Relaxed surfaces of PrRhIn4 (Pmma)

Miller indices refer to the conventional cell with roughly a = 8.7 Å, b = 4.3 Å, c = 7.5 Å. A slab's termination, or an adsorbate's site, needn't be the most stable one. Unless it was free, the lattice is the bulk crystal's, which may come from another functional.

A (211) slab (32 In, 8 Pr and 8 Rh atoms), relaxed in r2SCAN+rVV10:
48
Lattice="8.6148 0 0 -4.1737 11.3097 0 0 0 25.7521" pbc="T T F"
In 0.649 3.952 7.799
In 4.948 1.194 8.084
Rh 7.658 1.856 8.185
In 6.155 4.013 8.209
In -0.045 9.558 8.381
In 3.104 10.491 8.385
Pr 2.473 7.14 8.569
In -0.814 6.612 8.661
In -3.093 8.667 8.872
Pr 1.672 0.839 9.071
In 3.232 3.861 9.406
Rh 5.097 6.015 9.551
In 7.188 1.292 10.69
Rh 1.293 10.363 10.662
Pr 0.199 4.34 11.114
In 4.176 1.25 11.272
In 0.852 7.752 11.335
In -1.453 9.908 11.308
In 5.601 3.956 11.476
In -2.178 6.936 11.545
In 3.253 6.039 11.666
Pr 3.926 9.39 11.83
Rh 2.858 3.293 12.233
In 1.038 1.175 12.371
In 0.916 10.156 13.381
Rh -0.905 8.038 13.519
Pr 6.642 1.941 13.922
In -1.3 5.292 14.086
In 4.131 4.395 14.208
In 4.967 7.374 14.276
In 3.406 1.423 14.444
In 1.101 3.579 14.417
In -2.222 10.081 14.48
Pr 1.755 6.991 14.639
Rh 0.66 0.968 15.09
In 3.38 10.039 15.062
Rh 5.471 5.316 16.201
In -1.279 7.47 16.346
Pr 0.282 10.491 16.681
In 5.046 2.664 16.88
In 2.767 4.719 17.091
Pr -0.52 4.191 17.184
In 7.464 0.84 17.367
In 1.999 1.773 17.371
In 4.413 7.318 17.543
Rh 2.91 9.475 17.567
In -2.995 10.137 17.668
In 1.305 7.379 17.953

A (212) slab (40 In, 10 Pr and 10 Rh atoms), relaxed in r2SCAN+rVV10:
60
Lattice="11.2338 0 0 4.9035 10.3711 0 0 0 26.2242" pbc="T T F"
In 4.951 3.359 7.843
In 4.32 8.959 7.837
In 6.384 0.643 7.917
Pr 6.725 6.23 8.023
In 8.344 3.217 8.217
In 3.138 5.834 8.154
In 9.373 8.516 8.235
Rh 3.865 0.827 8.538
In 12.558 8.249 8.494
Rh 8.831 0.457 8.75
In 2.122 2.904 8.872
Pr 10.996 5.407 9.122
In 10.66 2.13 10.002
Pr 6.762 9.964 10.116
In 4.977 7.13 10.485
In 6.318 4.362 10.637
Rh 3.693 4.623 10.591
In 8.345 6.995 10.737
In 4.441 1.92 10.848
In 14.419 9.524 10.813
In 7.632 1.671 10.911
Rh 8.945 4.263 10.993
In 13.214 6.631 11.337
Pr 10.908 9.234 11.354
Pr 1.678 3.335 12.421
In 10.642 5.888 12.551
In 11.376 0.466 12.875
Rh 14.974 8.151 12.945
In 3.371 0.345 13.12
In 9.495 2.889 13.112
In 4.386 5.432 13.104
In 6.33 8.074 13.112
In 7.615 5.311 13.349
Rh 8.921 7.997 13.279
In 13.253 10.26 13.673
Pr 6.079 2.442 13.803
Pr 12.987 6.914 14.871
In 10.68 9.517 14.887
Rh 10.046 1.514 15.231
In 11.359 4.106 15.314
In 3.316 3.857 15.376
In 9.475 6.624 15.411
In 15.549 9.153 15.487
Rh 4.064 1.154 15.633
In 1.44 1.415 15.587
In 7.683 9.018 15.739
Pr 5.898 6.184 16.108
In 8.331 3.647 16.222
Pr 7.995 0.37 17.102
In 5.635 2.873 17.352
Rh 10.159 5.32 17.474
Rh 3.892 4.95 17.687
In 11.336 7.899 17.731
In 10.647 2.56 18.007
In 14.521 7.632 17.989
In 9.523 10.315 18.07
Pr 5.936 9.918 18.201
In 12.607 5.134 18.307
In 2.806 2.418 18.381
In 8.341 7.189 18.388

A (011) slab (24 In, 6 Pr and 6 Rh atoms), relaxed in r2SCAN+rVV10:
36
Lattice="8.4329 0 0 0 8.6148 0 0 0 27.7334" pbc="T T F"
Pr 2.108 6.222 8.212
In 2.108 1.039 8.309
In 4.749 7.932 9.415
In 7.901 7.932 9.415
Rh 2.108 3.63 9.515
In 4.412 2.438 9.671
In 8.238 2.438 9.671
Rh 6.325 1.053 10.834
In 0.432 5.395 10.855
In 3.784 5.395 10.855
In 6.325 3.772 11.639
Pr 2.108 8.347 11.685
In 2.108 2.973 12.115
Pr 6.325 6.949 12.487
In 4.726 1.347 13.068
In 7.924 1.347 13.068
Rh 2.108 5.764 13.171
In 0 4.441 13.867
In 4.216 4.441 13.867
Rh 6.325 3.118 14.562
In 0.509 7.535 14.666
In 3.707 7.535 14.666
Pr 2.108 1.933 15.247
In 6.325 5.91 15.618
Pr 6.325 0.535 16.048
In 2.108 5.11 16.094
In 4.649 3.487 16.878
In 8.001 3.487 16.878
Rh 2.108 7.829 16.9
In 0.195 6.444 18.062
In 4.021 6.444 18.062
Rh 6.325 5.252 18.219
In 0.532 0.95 18.318
In 3.684 0.95 18.318
In 6.325 7.843 19.424
Pr 6.325 2.66 19.521
